Relaxed structures from a DFT study of the (31-44) twin boundary in hcp Hf

They can include metastable forms and reference structures, such as a clean host or a free molecule. Learned potentials proposed many of the starting structures, and made any amorphous part.

One form of the boundary (Hf76), relaxed in r2SCAN:
76
Lattice="5.9747 0 0 1.7123 11.4045 0 0 0 25.172" pbc="T T T"
Hf 1.476 7.067 0.08
Hf 5.4 10.887 0.523
Hf 4.429 2.496 0.786
Hf 2.332 9.924 0.863
Hf 1.415 1.498 0.97
Hf 5.241 5.564 1.629
Hf 2.275 4.626 1.713
Hf 6.141 8.413 2.782
Hf 5.385 0.257 3.045
Hf 3.141 7.614 3.059
Hf 6.135 3.138 3.296
Hf 4.1 10.708 3.333
Hf 3.131 2.248 3.456
Hf 2.239 4.889 4.688
Hf 5.253 5.89 4.688
Hf 1.899 9.83 5.203
Hf 1.143 1.282 5.607
Hf 3.929 0.269 5.841
Hf 4.594 3.154 5.884
Hf 1.621 7.31 6.244
Hf 4.623 8.666 6.169
Hf 0.743 4.589 7.223
Hf 3.739 5.543 7.39
Hf 5.652 1.569 8.14
Hf 2.748 2.476 8.111
Hf 6.721 9.941 8.106
Hf 3.807 10.963 8.353
Hf 5.862 7.08 8.927
Hf 2.87 7.996 9.071
Hf 4.916 4.022 9.801
Hf 1.947 4.946 10.032
Hf 4.02 1.075 10.62
Hf 1.091 2.002 10.744
Hf 4.983 9.446 10.836
Hf 2.023 10.405 10.956
Hf 4.133 6.472 11.525
Hf 1.138 7.381 11.779
Hf 3.212 3.469 12.544
Hf 6.211 4.338 12.666
Hf 2.287 0.518 13.109
Hf 5.355 1.48 13.449
Hf 3.258 8.908 13.372
Hf 6.272 9.907 13.556
Hf 2.446 5.84 14.215
Hf 5.412 6.778 14.299
Hf 1.546 2.991 15.368
Hf 4.546 3.79 15.645
Hf 2.302 11.148 15.631
Hf 3.587 0.696 15.919
Hf 1.552 8.267 15.882
Hf 4.556 9.157 16.042
Hf 2.434 5.515 17.274
Hf 5.448 6.515 17.274
Hf 5.788 1.575 17.789
Hf 6.544 10.122 18.193
Hf 3.758 11.135 18.427
Hf 3.093 8.25 18.47
Hf 3.064 2.738 18.755
Hf 6.067 4.095 18.83
Hf 6.944 6.816 19.809
Hf 3.948 5.862 19.976
Hf 0.966 1.464 20.692
Hf 4.939 8.928 20.697
Hf 2.035 9.835 20.726
Hf 3.88 0.442 20.939
Hf 1.825 4.325 21.513
Hf 4.817 3.409 21.657
Hf 2.771 7.383 22.387
Hf 5.74 6.458 22.618
Hf 3.667 10.329 23.206
Hf 6.596 9.402 23.33
Hf 2.704 1.958 23.422
Hf 5.664 0.999 23.542
Hf 3.554 4.933 24.111
Hf 6.549 4.024 24.365
Hf 4.475 7.936 25.13

One form of the boundary (Hf80), relaxed in r2SCAN:
80
Lattice="5.9747 0 0 1.7123 11.4045 0 0 0 26.6015" pbc="T T T"
Hf 3.977 10.569 0.3
Hf 6.955 9.69 0.483
Hf 3.085 2.122 0.872
Hf 6.061 1.242 1.06
Hf 4.034 5.199 1.588
Hf 1.026 4.273 1.833
Hf 4.925 8.185 2.135
Hf 1.918 7.248 2.318
Hf 2.656 10.335 3.07
Hf 5.608 11.21 3.093
Hf 4.703 2.763 3.427
Hf 1.7 1.843 3.668
Hf 5.834 5.847 4.28
Hf 2.803 4.955 4.448
Hf 6.725 8.782 4.677
Hf 3.768 7.851 4.861
Hf 3.962 10.975 5.932
Hf 6.207 3.403 5.973
Hf 3.237 2.594 6.082
Hf 5.253 0.334 6.167
Hf 2.699 8.305 7.274
Hf 4.87 6 7.419
Hf 5.692 8.976 7.375
Hf 1.902 5.271 7.518
Hf 1.151 2.024 8.405
Hf 4.176 3.045 8.653
Hf 3.364 0.04 8.971
Hf 2.053 10.508 8.972
Hf 7.045 7.451 9.684
Hf 4.097 8.364 9.926
Hf 6.287 4.514 10.175
Hf 3.298 5.431 10.359
Hf 5.418 1.472 10.971
Hf 2.44 2.346 11.159
Hf 6.28 9.9 11.534
Hf 3.32 10.802 11.743
Hf 5.396 6.856 12.297
Hf 2.417 7.749 12.477
Hf 4.52 3.855 12.824
Hf 1.544 4.757 13.034
Hf 3.71 0.835 13.601
Hf 0.732 1.715 13.783
Hf 4.602 9.282 14.173
Hf 1.626 10.162 14.361
Hf 3.653 6.206 14.889
Hf 6.661 7.132 15.134
Hf 2.762 3.219 15.435
Hf 5.769 4.157 15.618
Hf 2.079 0.194 16.394
Hf 5.031 1.07 16.371
Hf 2.984 8.642 16.727
Hf 5.987 9.561 16.969
Hf 1.853 5.558 17.581
Hf 4.884 6.45 17.749
Hf 0.962 2.623 17.978
Hf 3.919 3.553 18.162
Hf 3.725 0.43 19.232
Hf 1.48 8.002 19.273
Hf 4.45 8.811 19.383
Hf 2.434 11.071 19.467
Hf 4.988 3.1 20.575
Hf 1.995 2.428 20.675
Hf 2.817 5.404 20.719
Hf 5.785 6.133 20.819
Hf 6.536 9.381 21.706
Hf 3.511 8.36 21.954
Hf 5.634 0.896 22.272
Hf 4.323 11.365 22.272
Hf 0.642 3.953 22.985
Hf 3.59 3.041 23.226
Hf 1.4 6.891 23.476
Hf 4.389 5.974 23.66
Hf 2.269 9.932 24.271
Hf 5.247 9.058 24.459
Hf 1.407 1.504 24.834
Hf 4.367 0.602 25.044
Hf 2.291 4.548 25.597
Hf 5.27 3.655 25.778
Hf 3.167 7.549 26.125
Hf 6.143 6.648 26.335

One form of the boundary (Hf80), relaxed in r2SCAN:
80
Lattice="5.9747 0 0 1.7123 11.4045 0 0 0 26.4609" pbc="T T T"
Hf 6.886 10.1 0.059
Hf 3.039 2.521 0.382
Hf 6.014 1.649 0.566
Hf 3.939 5.616 1.18
Hf 0.949 4.733 1.414
Hf 4.823 8.615 1.784
Hf 1.827 7.672 2.064
Hf 3.927 0.239 2.557
Hf 2.653 10.715 2.6
Hf 4.729 3.185 2.931
Hf 1.691 2.278 3.184
Hf 5.592 6.28 3.924
Hf 2.621 5.289 4.006
Hf 6.547 9.299 4.336
Hf 3.58 8.523 4.518
Hf 5.642 0.725 5.263
Hf 3.313 2.85 5.527
Hf 6.323 3.668 5.592
Hf 4.321 11.247 5.556
Hf 1.851 7.043 6.32
Hf 5.455 8.669 6.943
Hf 4.871 5.827 7.099
Hf 2.263 4.439 7.671
Hf 2.244 9.997 7.726
Hf 1.405 1.592 7.819
Hf 4.508 2.467 8.044
Hf 5.237 11.041 8.632
Hf 7.03 7.123 9.127
Hf 4.045 7.834 9.391
Hf 6.248 4.139 9.863
Hf 3.279 5.034 10.217
Hf 5.595 1.055 10.455
Hf 2.602 2.043 10.598
Hf 6.312 9.42 10.959
Hf 3.34 10.333 11.08
Hf 5.49 6.458 11.808
Hf 2.471 7.352 12.012
Hf 4.621 3.418 12.468
Hf 1.599 4.3 12.654
Hf 3.748 0.397 12.995
Hf 0.801 1.305 13.29
Hf 4.648 8.883 13.613
Hf 1.673 9.756 13.796
Hf 3.748 5.789 14.41
Hf 6.738 6.671 14.645
Hf 2.864 2.79 15.014
Hf 5.86 3.733 15.294
Hf 5.034 0.689 15.831
Hf 3.76 11.165 15.787
Hf 2.958 8.219 16.162
Hf 5.996 9.126 16.414
Hf 2.095 5.125 17.154
Hf 5.066 6.116 17.237
Hf 1.14 2.105 17.567
Hf 4.107 2.881 17.748
Hf 2.045 10.679 18.494
Hf 3.366 0.158 18.787
Hf 1.364 7.737 18.822
Hf 4.374 8.555 18.758
Hf 5.836 4.361 19.551
Hf 2.232 2.736 20.173
Hf 2.816 5.578 20.329
Hf 5.424 6.966 20.902
Hf 5.443 1.408 20.957
Hf 6.282 9.812 21.049
Hf 3.179 8.938 21.274
Hf 2.45 0.364 21.862
Hf 0.657 4.281 22.358
Hf 3.642 3.57 22.621
Hf 1.439 7.266 23.093
Hf 4.408 6.37 23.447
Hf 2.092 10.35 23.686
Hf 5.085 9.361 23.828
Hf 1.375 1.984 24.19
Hf 4.347 1.072 24.311
Hf 2.197 4.947 25.039
Hf 5.216 4.053 25.242
Hf 3.066 7.987 25.698
Hf 6.088 7.104 25.884
Hf 3.939 11.007 26.226

One form of the boundary (Hf80), relaxed in r2SCAN:
80
Lattice="5.9747 0 0 1.7123 11.4045 0 0 0 26.5731" pbc="T T T"
Hf 5.249 8.749 0.133
Hf 2.258 7.86 0.338
Hf 4.41 0.442 0.88
Hf 3.173 10.928 1.149
Hf 5.333 3.496 1.646
Hf 2.331 2.617 1.875
Hf 6.159 6.397 2.296
Hf 3.133 5.527 2.411
Hf 6.981 9.385 2.695
Hf 3.996 8.493 2.92
Hf 0.192 1.146 3.461
Hf 3.219 0.208 3.761
Hf 3.975 3.256 4.453
Hf 1.025 4.138 4.48
Hf 1.935 7.058 4.876
Hf 2.734 10.09 5.094
Hf 4.84 6.137 5.183
Hf 5.673 9.031 5.453
Hf 1.772 1.771 6.121
Hf 4.77 1.106 6.244
Hf 2.771 4.618 7.488
Hf 6.592 6.926 7.647
Hf 3.648 7.782 7.621
Hf 1.577 10.003 7.577
Hf 4.538 10.742 7.612
Hf 5.792 3.83 7.841
Hf 1.991 1.82 9.132
Hf 4.998 0.894 9.159
Hf 5.762 9.078 9.795
Hf 4.895 6.171 10.125
Hf 2.825 10.088 10.12
Hf 1.976 7.091 10.413
Hf 4.131 3.292 10.807
Hf 1.115 4.169 10.834
Hf 3.295 0.252 11.57
Hf 0.29 1.171 11.868
Hf 4.076 8.537 12.359
Hf 7.067 9.465 12.57
Hf 3.226 5.567 12.862
Hf 6.245 6.455 12.99
Hf 2.438 2.655 13.42
Hf 5.429 3.545 13.625
Hf 3.277 10.962 14.167
Hf 4.514 0.477 14.435
Hf 2.354 7.908 14.933
Hf 5.356 8.787 15.162
Hf 1.528 5.007 15.583
Hf 4.554 5.877 15.697
Hf 0.706 2.019 15.982
Hf 3.691 2.912 16.207
Hf 7.495 10.259 16.747
Hf 4.468 11.196 17.048
Hf 3.712 8.148 17.74
Hf 6.662 7.266 17.767
Hf 5.752 4.347 18.163
Hf 4.953 1.315 18.381
Hf 2.847 5.267 18.47
Hf 2.014 2.374 18.74
Hf 5.915 9.633 19.408
Hf 2.917 10.299 19.53
Hf 4.916 6.787 20.774
Hf 3.149 0.662 20.899
Hf 6.11 1.402 20.864
Hf 4.039 3.623 20.907
Hf 1.095 4.479 20.934
Hf 1.895 7.575 21.127
Hf 5.696 9.584 22.419
Hf 2.689 10.511 22.445
Hf 1.925 2.327 23.081
Hf 4.862 1.317 23.406
Hf 2.792 5.233 23.411
Hf 5.711 4.314 23.7
Hf 6.572 7.235 24.121
Hf 3.556 8.112 24.094
Hf 4.392 11.153 24.856
Hf 7.397 10.233 25.155
Hf 3.611 2.868 25.645
Hf 0.62 1.94 25.857
Hf 4.461 5.838 26.148
Hf 1.442 4.95 26.277

One form of the boundary (Hf158), relaxed in r2SCAN:
158
Lattice="11.9495 0 0 1.7123 11.4045 0 0 0 26.1401" pbc="T T T"
Hf 6.842 10.041 0.139
Hf 12.815 9.988 0.173
Hf 3.006 2.465 0.414
Hf 8.961 2.475 0.458
Hf 5.996 1.583 0.603
Hf 11.956 1.599 0.593
Hf 9.9 5.546 1.182
Hf 3.906 5.588 1.217
Hf 0.927 4.669 1.487
Hf 6.893 4.678 1.471
Hf 4.766 8.518 1.79
Hf 10.68 8.521 2.013
Hf 7.756 7.575 2.054
Hf 1.719 7.632 2.157
Hf 3.885 0.237 2.625
Hf 9.907 0.197 2.596
Hf 2.659 10.644 2.702
Hf 8.618 10.716 2.668
Hf 4.681 3.133 2.914
Hf 10.65 3.133 2.954
Hf 1.645 2.206 3.168
Hf 7.652 2.159 3.263
Hf 8.591 5.27 4.012
Hf 11.517 6.245 3.993
Hf 5.703 6.292 4.013
Hf 2.665 5.248 4.065
Hf 6.518 9.304 4.194
Hf 12.476 9.265 4.394
Hf 3.637 8.424 4.594
Hf 5.547 0.626 5.41
Hf 11.432 0.629 5.449
Hf 10.128 11.104 5.41
Hf 3.284 2.714 5.458
Hf 6.216 3.616 5.534
Hf 12.271 3.591 5.544
Hf 9.036 8.105 5.508
Hf 9.317 2.892 5.581
Hf 4.269 11.172 5.588
Hf 1.889 7.058 6.338
Hf 5.888 8.56 6.784
Hf 7.926 5.3 7.042
Hf 11.599 8.724 7.009
Hf 4.84 5.779 7.098
Hf 10.927 5.845 7.091
Hf 2.25 4.438 7.544
Hf 7.413 1.821 7.746
Hf 1.327 1.606 7.785
Hf 2.259 10.05 7.853
Hf 4.449 2.435 7.997
Hf 8.23 10.29 7.984
Hf 10.417 2.771 8.108
Hf 11.269 11.24 8.44
Hf 5.173 11.011 8.583
Hf 1.098 7.125 9.118
Hf 7.043 7.117 9.112
Hf 9.974 7.928 9.215
Hf 4.122 7.971 9.2
Hf 6.368 4.148 9.589
Hf 12.311 4.185 9.828
Hf 9.317 5.067 9.893
Hf 3.37 5.077 10.103
Hf 5.606 1.102 10.37
Hf 11.584 1.128 10.406
Hf 2.624 2.073 10.527
Hf 8.569 2.028 10.584
Hf 6.39 9.494 10.847
Hf 12.313 9.491 10.81
Hf 3.37 10.372 11.016
Hf 9.376 10.414 11.026
Hf 11.464 6.504 11.691
Hf 5.504 6.557 11.686
Hf 2.491 7.421 11.9
Hf 8.484 7.395 11.909
Hf 10.624 3.494 12.348
Hf 4.663 3.451 12.351
Hf 7.614 4.402 12.461
Hf 1.648 4.348 12.599
Hf 9.783 0.449 12.93
Hf 3.783 0.47 12.912
Hf 0.847 1.417 13.243
Hf 6.82 1.363 13.21
Hf 4.701 8.93 13.528
Hf 10.655 8.939 13.484
Hf 1.706 9.806 13.663
Hf 7.666 9.822 13.673
Hf 9.756 5.817 14.287
Hf 3.761 5.858 14.252
Hf 6.768 6.727 14.541
Hf 12.735 6.736 14.557
Hf 8.896 2.886 14.86
Hf 2.982 2.883 15.083
Hf 5.905 3.83 15.124
Hf 11.943 3.773 15.227
Hf 5.044 0.688 15.738
Hf 3.754 11.208 15.666
Hf 9.776 11.167 15.695
Hf 11.002 0.761 15.772
Hf 3.012 8.271 16.024
Hf 8.98 8.271 15.984
Hf 12.017 9.198 16.238
Hf 6.009 9.245 16.333
Hf 7.959 5.113 17.083
Hf 2.145 5.159 17.063
Hf 5.071 6.134 17.082
Hf 10.997 6.156 17.135
Hf 7.144 2.1 17.264
Hf 1.186 2.14 17.464
Hf 10.025 2.98 17.664
Hf 3.534 0.301 18.48
Hf 10.378 8.691 18.528
Hf 2.23 10.775 18.519
Hf 8.114 10.779 18.48
Hf 4.626 3.3 18.578
Hf 1.391 7.814 18.614
Hf 7.446 7.789 18.604
Hf 9.392 0.233 18.658
Hf 4.344 8.513 18.651
Hf 11.773 4.347 19.408
Hf 7.774 2.844 19.854
Hf 2.063 2.68 20.079
Hf 5.736 6.105 20.112
Hf 2.735 5.559 20.161
Hf 8.822 5.626 20.168
Hf 11.411 6.966 20.614
Hf 6.249 9.583 20.816
Hf 11.403 1.355 20.924
Hf 12.334 9.798 20.855
Hf 5.432 1.115 21.054
Hf 9.213 8.97 21.067
Hf 3.244 8.634 21.178
Hf 2.393 0.165 21.51
Hf 8.489 0.394 21.653
Hf 6.619 4.288 22.182
Hf 12.564 4.28 22.188
Hf 9.54 3.434 22.27
Hf 3.688 3.476 22.285
Hf 7.294 7.257 22.659
Hf 1.35 7.22 22.898
Hf 4.345 6.337 22.963
Hf 10.292 6.327 23.173
Hf 8.056 10.302 23.44
Hf 2.078 10.277 23.476
Hf 11.038 9.332 23.597
Hf 5.093 9.377 23.654
Hf 1.349 1.913 23.88
Hf 7.272 1.911 23.917
Hf 4.286 0.991 24.096
Hf 10.292 1.032 24.086
Hf 8.158 4.847 24.756
Hf 2.197 4.9 24.761
Hf 5.178 4.01 24.979
Hf 11.171 3.984 24.97
Hf 3.038 7.911 25.418
Hf 8.998 7.953 25.421
Hf 6.048 7.003 25.531
Hf 12.014 7.056 25.669
Hf 9.878 10.934 25.982
Hf 3.879 10.956 26

The cleaved cell (Hf80, net moment 0.1 μB), relaxed in r2SCAN:
80
Lattice="5.9747 0 0 1.7123 11.4045 0 0 0 39.4609" pbc="T T F"
Hf 2.84 7.666 6.982
Hf 5.84 8.514 7.166
Hf 2.03 4.724 7.539
Hf 4.958 5.654 7.75
Hf 1.202 1.711 8.164
Hf 4.12 2.627 8.349
Hf 2.018 10.005 8.703
Hf 5.015 11.016 8.966
Hf 1.231 7.029 9.439
Hf 4.211 7.981 9.633
Hf 6.351 4.028 10.038
Hf 3.357 4.932 10.269
Hf 5.518 1.055 10.663
Hf 2.525 1.939 10.914
Hf 6.334 9.473 11.334
Hf 3.342 10.333 11.532
Hf 5.459 6.435 12.051
Hf 2.476 7.324 12.296
Hf 4.607 3.419 12.708
Hf 1.611 4.324 12.872
Hf 3.749 0.385 13.343
Hf 0.774 1.29 13.556
Hf 4.65 8.831 13.947
Hf 1.674 9.714 14.152
Hf 3.754 5.766 14.692
Hf 6.753 6.644 14.908
Hf 2.858 2.788 15.267
Hf 5.863 3.71 15.555
Hf 5.031 0.682 16.145
Hf 3.764 11.153 16.079
Hf 2.953 8.185 16.484
Hf 5.993 9.103 16.734
Hf 2.104 5.114 17.455
Hf 5.08 6.095 17.52
Hf 1.15 2.097 17.85
Hf 4.109 2.873 18.02
Hf 2.057 10.665 18.797
Hf 3.376 0.139 19.086
Hf 1.36 7.718 19.134
Hf 4.368 8.52 19.071
Hf 5.83 4.335 19.844
Hf 2.237 2.718 20.463
Hf 2.815 5.56 20.636
Hf 5.428 6.935 21.207
Hf 5.446 1.382 21.276
Hf 6.278 9.786 21.348
Hf 3.178 8.913 21.583
Hf 2.464 0.357 22.17
Hf 0.659 4.265 22.648
Hf 3.643 3.542 22.921
Hf 1.415 7.262 23.416
Hf 4.394 6.364 23.754
Hf 2.082 10.346 23.971
Hf 5.078 9.358 24.137
Hf 1.369 1.972 24.503
Hf 4.341 1.053 24.66
Hf 2.19 4.94 25.337
Hf 5.218 4.045 25.532
Hf 3.047 7.977 26.012
Hf 6.062 7.094 26.213
Hf 3.901 10.987 26.537
Hf 6.861 10.083 26.784
Hf 3.039 2.543 27.156
Hf 6.029 1.663 27.369
Hf 3.906 5.581 27.927
Hf 0.939 4.717 28.164
Hf 4.798 8.608 28.616
Hf 1.829 7.709 28.858
Hf 3.922 0.193 29.202
Hf 2.642 10.691 29.411
Hf 4.764 3.22 29.812
Hf 1.785 2.275 30.02
Hf 5.574 6.261 30.51
Hf 2.593 5.253 30.773
Hf 6.406 9.296 31.149
Hf 3.481 8.383 31.346
Hf 5.521 0.905 31.723
Hf 4.3 11.381 31.923
Hf 6.397 3.762 32.289
Hf 3.401 2.911 32.479
